Relaxed structures: Au(111) on V2C(110) (ζ-Fe2N structure)

The metal film is strained to fit the substrate, and the learned potential PET-MAD placed it. DFT then relaxed the substrate's upper half and the film's two nearest planes, with the rest of the film rigid.

The substrate's slab alone (24 C and 48 V atoms), relaxed in r2SCAN+rVV10:
72
Lattice="0 4.994 0 -14.5712 0 0 0 0 29.8522" pbc="T T F"
V -14.273 0.359 5.5
V -6.988 0.359 5.5
V -10.632 2.138 5.5
V -3.346 2.138 5.5
C -13.554 3.677 5.989
C -6.268 3.677 5.989
C -9.911 3.813 5.989
C -2.626 3.813 5.989
V -8.106 2.959 6.362
V -0.82 2.959 6.362
V -11.749 4.532 6.363
V -4.463 4.532 6.363
V -9.254 0.386 7.074
V -1.968 0.386 7.074
C -11.069 1.248 7.144
C -7.427 1.249 7.144
C -3.784 1.248 7.144
C -0.141 1.249 7.144
V -12.897 2.11 7.074
V -5.611 2.11 7.074
V -10.301 2.918 7.968
V -3.015 2.918 7.968
V -13.944 4.572 7.967
V -6.658 4.572 7.967
V -11.441 0.382 8.883
V -4.155 0.382 8.883
V -7.798 2.115 8.883
V -0.512 2.115 8.883
V -12.499 2.876 9.702
V -5.213 2.876 9.702
V -8.856 4.615 9.702
V -1.571 4.615 9.702
C -14.334 3.745 9.756
C -10.691 3.745 9.756
C -7.048 3.745 9.756
C -3.406 3.745 9.756
C -8.194 1.237 10.649
C -0.908 1.237 10.649
C -11.836 1.26 10.649
C -4.551 1.26 10.649
V -13.659 0.376 10.709
V -6.373 0.376 10.709
V -10.016 2.121 10.709
V -2.731 2.121 10.709
V -7.437 2.873 11.519
V -0.151 2.873 11.519
V -11.079 4.617 11.519
V -3.794 4.617 11.519
V -8.577 0.417 12.439
V -1.292 0.417 12.439
V -12.22 2.079 12.439
V -4.934 2.079 12.439
V -9.626 2.884 13.331
V -2.34 2.884 13.331
C -11.451 3.749 13.259
C -7.809 3.741 13.258
C -4.166 3.749 13.259
C -0.523 3.741 13.258
V -13.268 4.606 13.331
V -5.983 4.606 13.331
V -10.766 0.464 14.038
V -3.48 0.464 14.038
V -14.409 2.032 14.037
V -7.123 2.032 14.037
C -12.604 1.18 14.415
C -5.318 1.18 14.415
C -8.961 1.316 14.415
C -1.675 1.316 14.415
V -11.883 2.855 14.903
V -4.598 2.855 14.903
V -8.239 4.636 14.902
V -0.954 4.636 14.902

The strained film alone (40 Au atoms), relaxed in r2SCAN+rVV10:
40
Lattice="0 4.994 0 -14.5712 0 0 0 0 29.8522" pbc="T T F"
Au -14.13 2.342 17.185
Au -11.216 2.342 17.185
Au -8.302 2.342 17.185
Au -5.388 2.342 17.185
Au -2.474 2.342 17.185
Au -12.673 4.839 17.185
Au -9.759 4.839 17.185
Au -6.845 4.839 17.185
Au -3.931 4.839 17.185
Au -1.016 4.839 17.185
Au -12.675 1.511 19.583
Au -9.761 1.511 19.583
Au -6.847 1.511 19.583
Au -3.933 1.511 19.583
Au -1.019 1.511 19.583
Au -14.133 4.008 19.583
Au -11.218 4.008 19.583
Au -8.304 4.008 19.583
Au -5.39 4.008 19.583
Au -2.476 4.008 19.583
Au -14.131 0.684 21.924
Au -11.217 0.684 21.924
Au -8.303 0.684 21.924
Au -5.388 0.684 21.924
Au -2.474 0.684 21.924
Au -12.674 3.181 21.924
Au -9.76 3.181 21.924
Au -6.845 3.181 21.924
Au -3.931 3.181 21.924
Au -1.017 3.181 21.924
Au -14.131 2.349 24.291
Au -11.217 2.349 24.291
Au -8.303 2.349 24.291
Au -5.388 2.349 24.291
Au -2.474 2.349 24.291
Au -12.674 4.846 24.291
Au -9.76 4.846 24.291
Au -6.845 4.846 24.291
Au -3.931 4.846 24.291
Au -1.017 4.846 24.291
